Relaxed structures: P42/nmc Zn3P2(100) on F-43m AlP(110)

1 cell of Zn3P2(100) on 4 of AlP(110), with [010] along [1-10]; the film is strained by −3.4% and −3.4% in the plane and +2.5% along its normal. The learned potential PET-MAD placed the film on the substrate, for up to three pairs of terminations. DFT then relaxed up to 6 Å on each side of the interface, with the rest of the substrate held and the rest of the film rigid, and the same atoms of each slab alone.

The strained slab of P42/nmc Zn3P2(100) alone (48 P and 72 Zn atoms), relaxed in r2SCAN+rVV10:
120
Lattice="7.7267 0 0 0 10.9272 0 0 0 38.4" pbc="T T F"
P 3.963 6.523 6.752
P 7.597 6.524 6.753
Zn 5.78 5.085 6.926
Zn 1.917 7.439 7.143
Zn 5.779 7.752 7.473
P 1.914 3.67 8.741
P 1.916 9.228 8.674
P 5.778 3.681 8.755
Zn 0.35 5.556 8.815
Zn 3.483 5.552 8.813
P 5.777 9.461 8.961
Zn 3.899 2.579 9.254
Zn 7.656 2.578 9.255
Zn 0.082 10.304 9.31
Zn 3.746 10.308 9.311
Zn 1.916 7.754 10.505
Zn 5.775 7.817 10.656
Zn 5.78 4.856 10.865
P 3.849 1.081 11.017
P 7.715 1.076 11.014
Zn 1.914 2.868 10.956
P 3.852 6.483 11.006
P 7.702 6.488 11.006
Zn 5.78 10.718 11.28
Zn 1.92 10.83 11.477
Zn 7.477 2.243 13.054
Zn 4.067 2.256 13.057
P 1.907 3.719 13.059
P 5.778 3.832 13.05
Zn 0.203 5.279 13.053
Zn 3.62 5.275 13.054
Zn 3.859 8.017 13.055
Zn 7.691 8.024 13.053
P 1.914 9.199 13.05
P 5.773 9.244 13.053
Zn 1.919 10.707 14.819
Zn 5.772 10.749 14.814
P 3.85 1.092 15.121
P 7.706 1.078 15.116
Zn 1.904 2.653 15.123
Zn 5.782 4.958 15.081
P 3.844 6.528 15.089
P 7.708 6.532 15.086
Zn 1.915 7.783 15.4
Zn 5.775 7.836 15.387
Zn 7.489 2.336 17.147
Zn 4.063 2.352 17.149
P 5.784 3.899 17.149
P 1.917 9.3 17.149
P 1.91 3.785 17.154
Zn 0.209 5.37 17.151
Zn 3.618 5.366 17.152
P 5.776 9.345 17.154
Zn 3.831 10.527 17.16
Zn 7.725 10.518 17.157
Zn 1.913 7.793 18.907
Zn 5.773 7.837 18.923
P 3.847 1.099 19.183
P 7.704 1.083 19.181
Zn 1.902 2.661 19.187
Zn 5.78 4.961 19.215
P 3.84 6.527 19.215
P 7.71 6.532 19.214
Zn 1.917 10.716 19.487
Zn 5.771 10.764 19.502
Zn 7.477 2.243 21.249
P 5.778 3.832 21.245
Zn 0.203 5.279 21.248
Zn 3.62 5.275 21.249
Zn 3.859 8.017 21.25
Zn 7.691 8.024 21.248
P 1.914 9.199 21.245
P 5.773 9.244 21.247
Zn 4.067 2.256 21.252
P 1.907 3.719 21.254
Zn 1.919 10.707 23.014
Zn 5.772 10.749 23.009
P 3.85 1.092 23.316
P 7.706 1.078 23.311
Zn 1.904 2.653 23.317
Zn 5.782 4.958 23.276
P 3.844 6.528 23.284
P 7.708 6.532 23.281
Zn 1.915 7.783 23.595
Zn 5.775 7.836 23.582
Zn 7.489 2.336 25.342
Zn 4.063 2.352 25.344
P 1.91 3.785 25.349
P 5.784 3.899 25.343
Zn 0.209 5.37 25.346
Zn 3.618 5.366 25.347
P 1.917 9.3 25.344
P 5.776 9.345 25.349
Zn 3.831 10.527 25.355
Zn 7.725 10.518 25.352
Zn 5.78 7.705 26.907
Zn 1.922 7.799 27.094
P 3.831 1.129 27.372
P 7.721 1.122 27.373
Zn 5.79 4.743 27.439
P 3.861 6.53 27.403
P 7.703 6.538 27.403
Zn 1.909 2.764 27.544
Zn 1.915 10.711 27.716
Zn 5.775 10.815 27.895
Zn 7.592 8.27 29.049
Zn 3.957 8.263 29.051
Zn 0.039 5.036 29.158
Zn 3.791 5.019 29.152
P 1.913 9.074 29.41
Zn 4.202 2.084 29.538
Zn 7.365 2.09 29.537
P 1.911 3.928 29.67
P 5.781 3.951 29.658
P 5.773 9.345 29.724
Zn 1.919 10.781 30.892
Zn 5.776 0.211 31.268
Zn 1.913 2.531 31.507
P 0.106 1.092 31.581
P 3.726 1.099 31.585
